Relaxed structures from a DFT study of the aqueous oxidation of the Ge-Ge bond of GeH(GeH3)2-GeH3 (a cluster model of germanium) by HO2⁻; 3 further explicit waters, one-step oxidation

They can include metastable forms and fragments. Learned potentials proposed many of the starting structures.

The reactants' complex (4 Ge, 17 H and 5 O atoms, charge -1, singlet), relaxed in B3LYP-D4 in a continuum of water:
26
pbc="F F F"
Ge -1.84 -1.502 -0.46
Ge 0.473 -2 -1.05
Ge 1.538 -3.339 0.687
Ge 1.849 -0.056 -1.562
O -0.419 2.021 0.655
O 0.621 3.046 0.577
O -2.342 3.191 2.021
O -1.528 2.089 -1.722
O 0.522 0.305 2.415
H -2.532 -2.803 0.006
H -2.615 -0.967 -1.681
H -1.944 -0.473 0.679
H 0.43 -2.873 -2.332
H 0.696 -4.59 1.018
H 2.941 -3.809 0.242
H 1.706 -2.524 1.987
H 3.172 -0.518 -2.215
H 1.152 0.908 -2.545
H 2.212 0.73 -0.286
H 1.359 2.567 0.162
H -1.604 2.758 1.487
H -2.801 3.761 1.388
H -1.092 2.042 -0.813
H -0.956 1.554 -2.291
H 0.16 0.94 1.721
H 0.843 -0.458 1.912

The products' complex (4 Ge, 17 H and 5 O atoms, charge -1, singlet), relaxed in B3LYP-D4 in a continuum of water:
26
pbc="F F F"
Ge -1.212 -0.509 -2.93
Ge -1.178 1.32 -1.309
Ge -2.734 1.023 0.552
Ge 0.667 0.494 2.966
O 0.512 1.487 -0.646
O 0.898 -0.127 1.322
O -0.32 -2.352 0.666
O 3.182 -1.048 0.514
O 2.527 0.122 -1.967
H -2.637 -0.701 -3.494
H -0.258 -0.227 -4.111
H -0.778 -1.837 -2.275
H -1.422 2.67 -2.026
H -2.343 1.939 1.73
H -2.743 -0.435 1.045
H -4.164 1.39 0.1
H 0.485 2.032 2.93
H 1.902 0.152 3.839
H -0.592 -0.146 3.605
H 0.646 0.867 0.159
H 0.127 -1.484 0.927
H -0.598 -2.214 -0.252
H 2.3 -0.702 0.889
H 3.104 -2.013 0.54
H 2.846 -0.361 -1.172
H 1.783 0.66 -1.604
